Relaxed point defects in CsScSeS (R3m)

Each is one defect in a periodic cell, named by the atoms that it adds and removes. Nearby atoms may have rearranged, and its site needn't be the most stable one. Unless it was free, the lattice is the bulk crystal's, which may come from another functional.

S in place of one Cs atom (Cs11S13Sc12Se12, charge -2, atomic moments summing to 0.6 μB), relaxed in r2SCAN+rVV10:
48
Lattice="-7.8622 2.2696 -8.0863 -1.9655 -7.9437 -8.0863 -9.8277 1.1348 8.0863" pbc="T T T"
Se -11.778 -4.551 -13.367
Sc -9.825 -3.402 -11.933
S -5.856 -5.689 -10.642
S -11.779 -2.21 -10.617
S -7.853 -2.227 -10.64
S -9.834 -5.677 -10.545
S -19.649 -4.538 -8.084
Cs -16.035 -4.532 -8.094
Cs -11.838 -4.474 -8.092
Cs -7.785 -4.497 -8.099
Cs -9.671 -0.867 -8.092
Se -7.79 -6.809 -5.495
Se -13.824 -3.393 -5.478
Se -5.867 -3.388 -5.457
Se -9.793 -3.339 -5.497
Se -11.777 0.01 -5.426
Se -17.721 -3.421 -5.292
Se -7.87 0.022 -5.281
Sc -13.752 -5.676 -3.977
Sc -9.812 -5.664 -4.01
Sc -11.81 -2.275 -3.954
Sc -13.774 1.124 -3.956
Sc -5.878 -5.662 -3.901
Sc -15.745 -2.28 -3.894
Sc -7.843 -2.259 -3.901
Sc -3.907 -2.251 -3.946
Sc -9.838 1.132 -3.831
Sc -5.897 1.137 -3.847
S -11.782 -4.533 -2.747
S -1.951 -1.128 -2.722
S -7.873 -4.545 -2.588
S -13.776 -1.143 -2.564
S -9.862 -1.189 -2.525
S -5.842 -1.153 -2.53
S -11.859 2.266 -2.526
Cs -9.979 -3.678 -0.007
Cs -13.623 -3.633 -0.008
Cs -5.895 -3.403 -0.009
Cs -7.823 -0.07 -0.003
Cs -11.877 -0.047 0.002
Cs -3.619 -0.004 -0.005
Cs -15.851 0.229 -0.008
Se -11.799 -2.313 2.642
Se -7.889 -2.33 2.605
Se -9.823 1.138 2.556
Se -13.799 1.159 2.641
Sc -9.827 -1.127 4.109
S -7.852 0.008 5.34

S in place of one Sc atom (Cs12S13Sc11Se12, charge +1), relaxed in r2SCAN+rVV10:
48
Lattice="-7.8622 2.2696 -8.0863 -1.9655 -7.9437 -8.0863 -9.8277 1.1348 8.0863" pbc="T T T"
Sc -9.828 -3.416 -12.044
S -9.838 -5.683 -10.69
S -11.737 -2.251 -10.664
S -5.938 -5.666 -10.647
S -7.87 -2.311 -10.645
Cs -15.762 -4.52 -8.153
Cs -11.823 -4.536 -8.149
Cs -7.856 -4.54 -8.129
Cs -9.823 -1.165 -8.085
Cs -13.726 -1.118 -8.068
Cs -3.936 -4.529 -8.042
Cs -5.884 -1.145 -8.04
Se -17.708 -3.418 -5.462
Se -3.983 -6.804 -5.431
Se -13.774 -3.407 -5.435
Se -5.88 -3.4 -5.416
Se -11.825 -0.018 -5.423
Se -7.887 -0.049 -5.43
Se -8.039 -6.719 -5.332
Se -9.835 -3.603 -5.331
S -9.852 -5.689 -4.26
Sc -5.905 1.135 -3.958
Sc -15.763 -2.291 -3.946
Sc -3.869 -2.233 -3.935
Sc -9.853 1.119 -3.929
Sc -13.802 -5.585 -3.824
Sc -5.854 -5.593 -3.833
Sc -11.881 -2.277 -3.843
Sc -7.761 -2.278 -3.833
Sc -13.811 1.064 -3.843
S -11.894 -4.477 -2.56
S -9.835 -1.149 -2.593
S -5.848 -1.099 -2.573
S -1.951 -1.132 -2.555
S -15.722 2.145 -2.558
S -11.808 2.264 -2.589
S -7.733 -4.468 -2.542
S -13.796 -1.158 -2.54
Cs -9.83 -3.447 -0.064
Cs -7.869 -0.031 -0.06
Cs -11.778 -6.805 -0.037
Cs -11.752 0.027 -0.026
Cs -3.951 0.015 0
Se -11.735 -2.22 2.646
Se -13.685 1.165 2.646
Se -7.87 -2.282 2.651
Se -9.672 1.228 2.754
Sc -9.776 -1.214 4.26

S in place of one Sc atom (Cs12S13Sc11Se12, charge -1), loosely relaxed in r2SCAN+rVV10:
48
Lattice="-7.8622 2.2696 -8.0863 -1.9655 -7.9437 -8.0863 -9.8277 1.1348 8.0863" pbc="T T T"
Sc -9.834 -3.42 -12.014
S -9.829 -5.671 -10.638
S -5.957 -5.663 -10.622
S -11.729 -2.257 -10.637
S -7.881 -2.341 -10.619
Cs -15.769 -4.508 -8.17
Cs -11.783 -4.542 -8.061
Cs -9.794 -1.04 -8.123
Cs -7.907 -4.581 -8.013
Cs -4.007 -4.526 -8.008
Cs -5.918 -1.216 -8
Cs -13.66 -1.084 -8.023
Se -7.712 -6.986 -5.447
Se -3.94 -6.815 -5.395
Se -17.698 -3.413 -5.444
Se -13.787 -3.409 -5.425
Se -5.909 -3.409 -5.36
Se -9.888 -3.15 -5.441
Se -15.735 -0.034 -5.421
Se -11.79 0.011 -5.36
Se -7.868 0.016 -5.4
S -9.836 -5.702 -5.302
Sc -15.761 -2.299 -3.91
Sc -3.885 -2.243 -3.912
Sc -9.837 1.134 -3.875
Sc -5.912 1.135 -3.925
Sc -13.774 -5.571 -3.807
Sc -5.899 -5.619 -3.792
Sc -11.863 -2.294 -3.811
Sc -7.823 -2.281 -3.806
Sc -13.819 1.073 -3.807
S -5.846 -1.09 -2.552
S -1.94 -1.127 -2.579
S -11.983 -4.445 -2.484
S -7.679 -4.424 -2.482
S -13.82 -1.168 -2.531
S -9.834 -1.115 -2.51
S -15.735 2.041 -2.478
S -11.789 2.264 -2.512
Cs -11.739 -6.77 -0.076
Cs -9.828 -3.445 -0.079
Cs -11.854 -0.032 -0.036
Cs -7.845 -0.019 0.009
Cs -3.835 -0.017 -0.035
Se -9.906 1.066 2.646
Se -11.76 -2.256 2.669
Se -13.73 1.161 2.668
Sc -9.744 -1.215 4.28

S in place of one Sc atom (Cs12S13Sc11Se12, charge -3), relaxed in r2SCAN+rVV10:
48
Lattice="-7.8622 2.2696 -8.0863 -1.9655 -7.9437 -8.0863 -9.8277 1.1348 8.0863" pbc="T T T"
Se -11.709 -4.522 -13.467
Sc -9.766 -3.355 -11.968
S -9.818 -5.661 -10.598
S -6.004 -5.612 -10.571
S -7.855 -2.288 -10.617
S -11.681 -2.229 -10.612
Cs -15.672 -4.528 -8.114
Cs -9.736 -1.035 -8.105
Cs -11.697 -4.499 -7.981
Cs -4.024 -4.532 -7.98
Cs -5.945 -1.288 -8.022
Cs -13.589 -1.068 -8.018
Cs -7.959 -4.62 -7.894
Se -7.583 -6.902 -5.398
Se -17.678 -3.395 -5.434
Se -13.809 -3.345 -5.415
Se -9.79 -3.212 -5.424
Se -11.734 0.019 -5.356
Se -7.828 0.041 -5.392
Se -5.86 -3.399 -5.338
Sc -11.764 -2.324 -3.921
Sc -7.871 -2.328 -3.86
Sc -15.797 -2.208 -3.885
Sc -3.844 -2.23 -3.889
Sc -13.742 1.164 -3.867
Sc -9.782 1.161 -3.889
Sc -5.918 1.15 -3.881
Sc -5.898 -5.648 -3.81
Sc -13.854 -5.496 -3.755
S -13.807 -1.171 -2.628
S -1.896 -1.05 -2.562
S -12.008 -4.422 -2.461
S -9.812 -1.124 -2.53
S -5.819 -1.086 -2.537
S -11.71 2.262 -2.477
S -7.622 -4.414 -2.42
S -15.616 2.005 -2.36
Cs -11.983 -0.191 -0.214
Cs -11.679 -6.772 -0.083
Cs -9.809 -3.462 -0.073
Cs -7.862 -0.064 -0.029
Cs -3.81 -0.012 0.027
Se -10.641 1.165 2.39
Se -7.837 -2.275 2.628
Se -11.727 -2.249 2.683
Se -13.839 1.165 2.679
S -8.438 1.28 2.841
Sc -9.58 -0.751 4.026

S in place of one Sc atom (Cs12S13Sc11Se12, charge -2, atomic moments summing to 0.6 μB), relaxed in r2SCAN+rVV10:
48
Lattice="-7.8622 2.2696 -8.0863 -1.9655 -7.9437 -8.0863 -9.8277 1.1348 8.0863" pbc="T T T"
Sc -9.794 -3.348 -12.002
S -7.852 -2.248 -10.664
S -9.818 -5.643 -10.622
S -5.978 -5.61 -10.603
S -11.704 -2.216 -10.632
Cs -15.7 -4.492 -8.124
Cs -11.74 -4.425 -8.068
Cs -9.748 -1.022 -8.093
Cs -7.902 -4.553 -7.986
Cs -3.987 -4.525 -8.007
Cs -5.944 -1.309 -7.971
Cs -13.623 -1.036 -8.045
Se -9.791 -3.282 -5.454
Se -7.696 -6.912 -5.417
Se -3.909 -6.79 -5.397
Se -17.695 -3.382 -5.44
Se -13.79 -3.357 -5.445
Se -11.746 0.029 -5.375
Se -7.829 0.047 -5.395
Se -5.857 -3.404 -5.348
Sc -11.744 -2.333 -3.934
Sc -7.882 -2.328 -3.881
Sc -15.765 -2.23 -3.916
Sc -3.864 -2.213 -3.898
Sc -9.798 1.158 -3.896
Sc -5.916 1.159 -3.9
Sc -5.9 -5.608 -3.802
Sc -13.838 -5.499 -3.797
Sc -13.744 1.094 -3.844
S -13.783 -1.2 -2.622
S -1.896 -1.059 -2.588
S -11.998 -4.432 -2.5
S -9.802 -1.115 -2.533
S -5.848 -1.064 -2.547
S -11.73 2.279 -2.515
S -7.642 -4.421 -2.447
S -15.581 1.905 -2.293
Cs -11.987 -0.112 -0.189
Cs -11.685 -6.768 -0.091
Cs -9.822 -3.444 -0.091
Cs -3.838 0.013 -0.014
Cs -7.911 0.047 0.061
Se -10.386 1.155 2.403
Se -7.829 -2.287 2.614
Se -11.749 -2.245 2.664
Se -13.779 1.173 2.66
S -8.388 1.207 3.372
Sc -9.63 -0.973 4.137

Se in place of one Cs atom (Cs11S12Sc12Se13, charge +1), relaxed in r2SCAN+rVV10:
48
Lattice="-7.8622 2.2696 -8.0863 -1.9655 -7.9437 -8.0863 -9.8277 1.1348 8.0863" pbc="T T T"
Se -9.843 -4.933 -15.067
Se -11.669 -4.737 -13.565
Sc -9.819 -3.35 -11.892
S -5.983 -5.612 -10.82
S -9.829 -5.705 -10.662
S -11.794 -2.3 -10.688
S -7.833 -2.28 -10.709
Cs -15.796 -4.594 -8.183
Cs -11.804 -4.529 -8.116
Cs -7.857 -4.511 -8.137
Cs -13.725 -1.154 -8.078
Cs -9.735 -0.978 -8.113
Cs -6.011 -0.981 -8.104
Se -7.81 -6.773 -5.486
Se -17.818 -3.625 -5.498
Se -13.827 -3.394 -5.469
Se -9.833 -3.412 -5.485
Se -5.887 -3.416 -5.464
Se -7.867 -0.095 -5.359
Se -11.769 -0.02 -5.441
Sc -13.772 -5.688 -3.966
Sc -9.902 -5.69 -3.96
Sc -11.778 -2.331 -3.968
Sc -3.884 -2.286 -3.953
Sc -13.729 1.197 -3.991
Sc -6.044 -5.544 -3.875
Sc -7.881 -2.324 -3.93
Sc -15.558 -2.121 -3.865
Sc -9.794 0.947 -3.844
Sc -5.932 0.945 -3.847
S -15.723 2.28 -2.663
S -11.716 2.33 -2.708
S -11.823 -4.567 -2.634
S -7.896 -4.564 -2.566
S -5.874 -1.231 -2.55
S -13.722 -1.082 -2.576
S -1.947 -1.129 -2.644
S -9.847 -1.231 -2.545
Cs -13.781 -3.415 -0.083
Cs -3.813 0.03 -0.112
Cs -9.825 -3.459 -0.029
Cs -11.805 -0.002 -0.009
Cs -7.835 -0.027 -0.008
Se -11.785 -2.361 2.639
Se -7.849 -2.276 2.624
Se -13.786 1.093 2.636
Se -9.84 1.129 2.591
Sc -9.824 -1.108 4.134

Se in place of one Cs atom (Cs11S12Sc12Se13, charge -1), loosely relaxed in r2SCAN+rVV10:
48
Lattice="-7.8622 2.2696 -8.0863 -1.9655 -7.9437 -8.0863 -9.8277 1.1348 8.0863" pbc="T T T"
Sc -9.83 -3.367 -11.951
S -11.827 -2.204 -10.653
S -7.845 -2.226 -10.658
S -5.845 -5.657 -10.645
S -9.842 -5.647 -10.602
Cs -16.048 -4.558 -8.081
Cs -7.821 -4.551 -8.109
Cs -11.861 -4.489 -8.104
Cs -9.824 -1.179 -8.13
Se -7.848 1.463 -7.62
Se -7.821 -6.811 -5.486
Se -13.789 -3.383 -5.481
Se -9.801 -3.397 -5.486
Se -5.9 -3.395 -5.453
Se -7.862 0.313 -5.519
Se -11.784 0.017 -5.431
Se -3.934 -6.753 -5.325
Se -17.696 -3.344 -5.315
Sc -13.737 -5.673 -3.963
Sc -9.843 -5.704 -3.984
Sc -11.789 -2.28 -3.961
Sc -13.787 1.143 -3.961
Sc -5.891 -5.662 -3.917
Sc -7.866 -2.389 -3.917
Sc -15.714 -2.24 -3.918
Sc -3.913 -2.228 -3.949
Sc -9.906 1.229 -3.864
Sc -5.825 1.234 -3.872
S -11.781 -4.549 -2.665
S -5.943 -1.1 -2.657
S -1.963 -1.124 -2.678
S -7.88 -4.528 -2.581
S -13.718 -1.14 -2.599
S -9.78 -1.121 -2.639
S -11.859 2.299 -2.536
Cs -13.656 -3.578 -0.008
Cs -9.939 -3.593 -0.006
Cs -5.909 -3.36 -0.021
Cs -15.686 -0.059 -0.047
Cs -11.795 -0.023 -0.024
Cs -7.819 -0.034 -0.037
Cs -3.615 -0.041 -0.004
Se -11.81 -2.272 2.629
Se -7.881 -2.284 2.61
Se -9.818 1.144 2.579
Se -13.774 1.174 2.634
Sc -9.841 -1.122 4.142
S -7.869 0.003 5.392

Se in place of one Cs atom (Cs11S12Sc12Se13, charge -3), relaxed in r2SCAN+rVV10:
48
Lattice="-7.8622 2.2696 -8.0863 -1.9655 -7.9437 -8.0863 -9.8277 1.1348 8.0863" pbc="T T T"
Se -11.772 -4.557 -13.326
Sc -9.827 -3.403 -11.918
S -5.843 -5.695 -10.634
S -11.788 -2.204 -10.604
S -7.85 -2.21 -10.636
S -9.835 -5.677 -10.514
Cs -16.095 -4.532 -8.107
Cs -11.85 -4.459 -8.089
Cs -7.768 -4.486 -8.101
Cs -9.636 -0.811 -8.096
Se -7.786 -6.796 -5.505
Se -13.829 -3.386 -5.481
Se -9.779 -3.344 -5.508
Se -5.876 -3.39 -5.444
Se -11.77 0.013 -5.432
Se -17.732 -3.425 -5.251
Se -7.87 0.024 -5.241
Sc -13.748 -5.677 -3.981
Sc -9.814 -5.665 -4.015
Sc -11.804 -2.276 -3.96
Sc -13.769 1.129 -3.958
Sc -5.87 -5.673 -3.899
Sc -15.76 -2.29 -3.893
Sc -3.905 -2.25 -3.946
Sc -7.848 -2.245 -3.893
Sc -9.833 1.132 -3.819
Sc -5.903 1.141 -3.834
S -11.778 -4.518 -2.795
S -1.966 -1.132 -2.773
S -7.874 -4.544 -2.593
S -13.774 -1.145 -2.575
S -9.874 -1.193 -2.503
S -5.839 -1.16 -2.52
S -11.864 2.258 -2.511
Cs -13.586 -3.699 -0.012
Cs -10.013 -3.73 -0.019
Cs -5.897 -3.404 -0.008
Cs -11.892 -0.055 0.003
Cs -7.818 -0.086 0.002
Cs -3.554 -0.004 -0.007
Cs -15.888 0.293 -0.011
Se -17.683 3.398 -0.008
Se -9.823 1.14 2.532
Se -11.796 -2.325 2.64
Se -7.884 -2.338 2.604
Se -13.812 1.167 2.639
Sc -9.825 -1.119 4.108
S -7.835 0.005 5.288

Se in place of one Cs atom (Cs11S12Sc12Se13, charge -2, atomic moments summing to 0.6 μB), relaxed in r2SCAN+rVV10:
48
Lattice="-7.8622 2.2696 -8.0863 -1.9655 -7.9437 -8.0863 -9.8277 1.1348 8.0863" pbc="T T T"
Se -11.783 -4.547 -13.366
Sc -9.824 -3.403 -11.934
S -5.857 -5.688 -10.642
S -11.784 -2.216 -10.621
S -7.852 -2.228 -10.64
S -9.834 -5.678 -10.546
Se -19.645 -4.538 -8.084
Cs -16.005 -4.527 -8.096
Cs -11.837 -4.476 -8.09
Cs -7.789 -4.499 -8.098
Cs -9.688 -0.891 -8.087
Se -7.792 -6.808 -5.492
Se -13.82 -3.391 -5.477
Se -5.87 -3.39 -5.458
Se -9.794 -3.341 -5.495
Se -11.776 0.01 -5.43
Se -17.719 -3.42 -5.295
Se -7.869 0.015 -5.28
Sc -13.753 -5.675 -3.976
Sc -9.812 -5.663 -4.005
Sc -11.808 -2.271 -3.955
Sc -13.769 1.124 -3.956
Sc -5.884 -5.661 -3.9
Sc -15.744 -2.279 -3.896
Sc -7.844 -2.264 -3.9
Sc -3.91 -2.253 -3.946
Sc -9.838 1.132 -3.835
Sc -5.897 1.138 -3.849
S -11.782 -4.527 -2.747
S -1.957 -1.131 -2.722
S -7.875 -4.546 -2.582
S -13.772 -1.14 -2.569
S -9.86 -1.184 -2.527
S -5.849 -1.153 -2.535
S -11.855 2.265 -2.528
Cs -9.96 -3.654 -0.009
Cs -13.638 -3.612 -0.005
Cs -5.895 -3.403 -0.01
Cs -7.823 -0.067 -0.001
Cs -11.871 -0.044 0.002
Cs -3.651 -0.007 -0.002
Cs -15.84 0.208 -0.005
Se -11.8 -2.313 2.642
Se -7.884 -2.327 2.607
Se -9.823 1.139 2.559
Se -13.8 1.158 2.641
Sc -9.827 -1.127 4.11
S -7.847 0.004 5.339

Se in place of one Sc atom (Cs12S12Sc11Se13, charge +1), loosely relaxed in r2SCAN+rVV10:
48
Lattice="-7.8622 2.2696 -8.0863 -1.9655 -7.9437 -8.0863 -9.8277 1.1348 8.0863" pbc="T T T"
Sc -9.824 -3.402 -12.021
S -9.828 -5.663 -10.665
S -11.77 -2.252 -10.66
S -5.912 -5.658 -10.647
S -7.866 -2.272 -10.642
Cs -15.743 -4.516 -8.113
Cs -11.808 -4.528 -8.121
Cs -7.858 -4.525 -8.107
Cs -3.918 -4.529 -8.062
Cs -9.828 -1.148 -8.083
Se -7.955 -6.757 -5.363
Se -3.962 -6.792 -5.426
Se -9.837 -3.488 -5.362
Se -17.698 -3.398 -5.441
Se -13.768 -3.395 -5.418
Se -5.885 -3.387 -5.417
Se -11.81 0.005 -5.425
Se -7.877 -0.015 -5.427
Se -9.835 -5.67 -4.052
Sc -13.803 -5.627 -3.862
Sc -5.857 -5.626 -3.871
Sc -15.744 -2.265 -3.931
Sc -11.841 -2.244 -3.873
Sc -7.81 -2.246 -3.872
Sc -3.903 -2.234 -3.919
Sc -13.769 1.096 -3.874
Sc -9.832 1.145 -3.91
Sc -5.903 1.153 -3.935
S -11.825 -4.504 -2.583
S -7.82 -4.507 -2.575
S -9.832 -1.12 -2.574
S -5.882 -1.107 -2.568
S -15.718 2.246 -2.584
S -11.792 2.273 -2.572
S -13.773 -1.131 -2.542
S -1.965 -1.127 -2.543
Cs -11.787 -6.795 -0.013
Cs -9.828 -3.415 -0.026
Cs -5.902 -3.399 0.005
Cs -15.715 0.024 0.025
Cs -11.761 0.033 -0.004
Cs -7.869 -0.004 -0.036
Cs -3.949 0.023 0
Se -7.868 -2.261 2.665
Se -11.766 -2.233 2.659
Se -13.725 1.165 2.653
Se -9.742 1.194 2.728
Sc -9.819 -1.18 4.221

Se in place of one Sc atom (Cs12S12Sc11Se13, charge -1), loosely relaxed in r2SCAN+rVV10:
48
Lattice="-7.8622 2.2696 -8.0863 -1.9655 -7.9437 -8.0863 -9.8277 1.1348 8.0863" pbc="T T T"
Sc -9.836 -3.434 -12.016
S -9.834 -5.682 -10.641
S -5.888 -5.677 -10.642
S -7.906 -2.416 -10.633
S -11.766 -2.269 -10.646
Cs -15.828 -4.527 -8.22
Cs -9.791 -0.897 -8.198
Cs -13.717 -1.14 -8.101
Cs -7.908 -4.614 -7.993
Cs -11.739 -4.545 -8.019
Cs -5.938 -1.372 -7.937
Se -9.797 -2.933 -5.67
Se -17.694 -3.398 -5.464
Se -13.786 -3.421 -5.498
Se -7.825 0.125 -5.45
Se -3.976 -6.794 -5.437
Se -5.874 -3.467 -5.378
Se -15.728 -0.066 -5.431
Se -11.856 0.116 -5.427
Se -7.981 -6.849 -5.249
Se -9.847 -5.723 -3.959
Sc -11.749 -2.217 -4.032
Sc -7.906 -2.201 -3.996
Sc -13.744 -5.619 -3.915
Sc -15.727 -2.327 -3.926
Sc -3.918 -2.246 -3.927
Sc -9.838 1.18 -3.92
Sc -5.894 1.157 -3.937
Sc -5.925 -5.659 -3.831
Sc -13.824 1.021 -3.787
S -11.826 -4.44 -2.653
S -7.82 -4.427 -2.59
S -13.716 -1.244 -2.57
S -9.832 -1.082 -2.586
S -5.882 -1.091 -2.593
S -1.982 -1.087 -2.609
S -11.77 2.264 -2.512
S -15.761 1.671 -2.323
Cs -11.713 -6.745 -0.159
Cs -9.835 -3.406 -0.074
Cs -13.727 -3.439 -0.003
Cs -11.78 0.027 0.01
Cs -7.854 -0.035 0.004
Cs -3.978 0.062 0.004
Se -13.736 1.158 2.627
Se -11.775 -2.275 2.661
Se -9.703 1.101 2.804
Sc -9.768 -1.278 4.275

Se in place of one Sc atom (Cs12S12Sc11Se13, charge -3), loosely relaxed in r2SCAN+rVV10:
48
Lattice="-7.8622 2.2696 -8.0863 -1.9655 -7.9437 -8.0863 -9.8277 1.1348 8.0863" pbc="T T T"
Se -11.682 -4.609 -13.587
Sc -9.804 -3.422 -12.025
S -9.836 -5.699 -10.652
S -5.957 -5.696 -10.684
S -11.716 -2.3 -10.682
S -7.883 -2.336 -10.683
Cs -15.801 -4.549 -8.224
Cs -9.741 -0.958 -8.171
Cs -11.842 -4.57 -8.095
Cs -4.056 -4.536 -8.08
Cs -5.967 -1.263 -8.063
Cs -7.944 -4.592 -8.041
Cs -13.532 -1.024 -7.953
Se -9.923 -3.207 -5.683
Se -7.755 -6.874 -5.482
Se -17.698 -3.443 -5.477
Se -13.83 -3.421 -5.517
Se -5.956 -3.451 -5.413
Se -11.756 0.031 -5.392
Se -7.863 -0.04 -5.408
Sc -5.832 -5.817 -4.042
Sc -13.757 -5.721 -4.041
Sc -11.796 -2.314 -3.991
Sc -8.095 -2.524 -3.872
Sc -15.755 -2.316 -3.937
Sc -3.994 -2.296 -3.927
Sc -9.788 1.083 -3.93
Sc -5.924 1.079 -3.922
Sc -13.786 1.166 -3.933
Se -9.516 -4.792 -2.694
S -12.143 -4.414 -2.566
S -13.792 -1.186 -2.641
S -5.914 -1.149 -2.566
S -1.983 -1.13 -2.645
S -11.758 2.226 -2.576
S -9.867 -1.114 -2.544
S -15.748 1.908 -2.517
S -7.234 -4.495 -2.362
Cs -11.658 -6.719 -0.234
Cs -11.932 -0.029 -0.063
Cs -3.843 0.004 -0.06
Cs -7.847 0.017 0.04
Cs -9.862 -3.248 0.12
Se -11.875 -2.304 2.65
Se -7.843 -2.301 2.624
Se -13.853 1.103 2.603
Se -9.935 1.054 2.568
Sc -9.797 -1.102 4.117

Se in place of one Sc atom (Cs12S12Sc11Se13, charge -2, atomic moments summing to 0.6 μB), relaxed in r2SCAN+rVV10:
48
Lattice="-7.8622 2.2696 -8.0863 -1.9655 -7.9437 -8.0863 -9.8277 1.1348 8.0863" pbc="T T T"
Se -11.687 -4.609 -13.579
Sc -9.794 -3.425 -12.026
S -9.836 -5.696 -10.655
S -5.957 -5.7 -10.684
S -11.733 -2.315 -10.688
S -7.877 -2.333 -10.686
Cs -15.781 -4.555 -8.214
Cs -9.772 -1.076 -8.173
Cs -11.821 -4.57 -8.087
Cs -7.925 -4.595 -8.057
Cs -4.063 -4.53 -8.06
Cs -5.951 -1.258 -8.079
Cs -13.595 -1.051 -7.98
Se -7.742 -6.876 -5.488
Se -17.69 -3.447 -5.482
Se -13.808 -3.413 -5.497
Se -9.876 -3.279 -5.518
Se -5.95 -3.435 -5.414
Se -11.754 -0.014 -5.406
Se -7.867 -0.037 -5.424
Sc -5.818 -5.817 -4.058
Sc -13.767 -5.728 -4.029
Sc -15.759 -2.316 -3.939
Sc -11.856 -2.271 -3.911
Sc -3.97 -2.314 -3.938
Sc -9.799 1.093 -3.92
Sc -5.92 1.097 -3.921
Sc -13.801 1.173 -3.939
Sc -7.974 -2.346 -3.844
Se -9.554 -4.711 -2.979
S -13.805 -1.163 -2.618
S -1.988 -1.156 -2.624
S -5.907 -1.132 -2.561
S -11.758 2.236 -2.583
S -12.152 -4.411 -2.525
S -9.857 -1.094 -2.521
S -15.738 1.974 -2.522
S -7.322 -4.481 -2.426
Cs -11.706 -6.78 -0.191
Cs -3.848 -0.021 -0.054
Cs -9.848 -3.363 0.037
Cs -11.911 -0.038 -0.033
Cs -7.858 0.025 0.064
Se -11.842 -2.318 2.634
Se -7.865 -2.309 2.615
Se -13.847 1.102 2.619
Se -9.93 1.078 2.594
Sc -9.793 -1.092 4.118

Cs in place of one S atom (Cs13S11Sc12Se12, charge +3), loosely relaxed in r2SCAN+rVV10:
48
Lattice="-7.8622 2.2696 -8.0863 -1.9655 -7.9437 -8.0863 -9.8277 1.1348 8.0863" pbc="T T T"
Se -11.701 -4.575 -13.4
Sc -9.809 -2.949 -12.298
S -5.987 -5.729 -10.652
S -11.694 -2.291 -10.674
S -7.965 -2.309 -10.651
Cs -9.853 -5.667 -10.509
Cs -3.938 -4.553 -8.084
Cs -15.744 -4.505 -8.112
Cs -9.799 -1.098 -8.074
Cs -5.929 -1.116 -8.083
Cs -7.71 -4.453 -7.801
Cs -11.965 -4.412 -7.799
Se -12.046 -0.136 -5.551
Se -7.839 -6.819 -5.383
Se -13.838 -3.394 -5.35
Se -9.832 -3.362 -5.386
Se -5.837 -3.353 -5.358
Se -15.77 -0.051 -5.352
Se -17.781 -3.445 -5.308
Se -7.86 0.119 -5.31
Sc -10.233 0.912 -4.225
Sc -5.506 0.941 -4.208
Sc -13.68 -5.658 -3.86
Sc -5.871 -5.666 -3.91
Sc -9.788 -5.641 -3.899
Sc -11.864 -2.33 -3.87
Sc -7.855 -2.235 -3.911
Sc -3.908 -2.244 -3.854
Sc -13.858 1.119 -3.87
Sc -15.774 -2.286 -3.842
S -7.839 -4.514 -2.587
S -9.825 -1.042 -2.619
S -5.877 -1.02 -2.585
S -11.719 2.246 -2.619
S -11.781 -4.529 -2.535
S -13.799 -1.144 -2.534
S -1.949 -1.113 -2.549
S -15.718 2.292 -2.534
Cs -11.739 0.045 -0.156
Cs -5.944 -3.422 -0.113
Cs -11.789 -6.795 0.012
Cs -9.821 -3.419 -0.026
Cs -3.891 0.021 0.013
Cs -7.847 -0.192 0.282
Se -11.765 -2.009 2.53
Se -13.534 1.051 2.53
Se -9.8 1.164 2.698
Sc -9.785 -1.052 4.228

Cs in place of one Se atom (Cs13S12Sc12Se11, charge +3), relaxed in r2SCAN+rVV10:
48
Lattice="-7.8622 2.2696 -8.0863 -1.9655 -7.9437 -8.0863 -9.8277 1.1348 8.0863" pbc="T T T"
Sc -10.157 -3.238 -11.722
S -9.736 -5.634 -10.756
S -5.991 -5.635 -10.772
S -7.863 -2.394 -10.773
S -11.968 -2.198 -10.559
Cs -15.6 -4.636 -8.362
Cs -11.796 -4.575 -8.066
Cs -7.866 -4.557 -8.106
Cs -3.962 -4.567 -8.109
Cs -5.923 -1.167 -8.107
Cs -9.787 -1.138 -8.08
Cs -13.79 -1.167 -7.993
Cs -17.677 -3.414 -5.564
Se -7.871 -6.825 -5.476
Se -9.834 -3.423 -5.476
Se -5.902 -3.421 -5.461
Se -11.756 0.008 -5.464
Se -3.812 -6.77 -5.426
Se -13.861 -3.386 -5.403
Se -15.747 -0.118 -5.402
Se -7.758 0.07 -5.427
Sc -9.861 -5.707 -3.959
Sc -5.963 -5.684 -3.978
Sc -11.706 -2.255 -3.975
Sc -7.891 -2.343 -3.98
Sc -3.943 -2.29 -3.975
Sc -9.789 1.145 -3.962
Sc -13.692 1.181 -3.973
Sc -13.78 -5.682 -3.946
Sc -15.378 -2.082 -3.639
Sc -5.907 0.748 -3.632
S -7.884 -4.566 -2.628
S -11.815 -4.535 -2.631
S -2.011 -1.179 -2.646
S -9.788 -1.111 -2.645
S -15.721 2.229 -2.63
S -11.741 2.266 -2.645
S -5.908 -1.346 -2.474
S -13.561 -1.034 -2.483
Cs -9.837 -3.27 -0.275
Cs -7.88 -0.013 0.021
Cs -3.902 0.011 0.007
Cs -11.769 0.001 0.07
Se -11.788 -2.399 2.661
Se -9.857 1.105 2.654
Se -13.857 1.184 2.666
Sc -9.833 -1.17 4.142
Cs -9.941 1.064 7.805
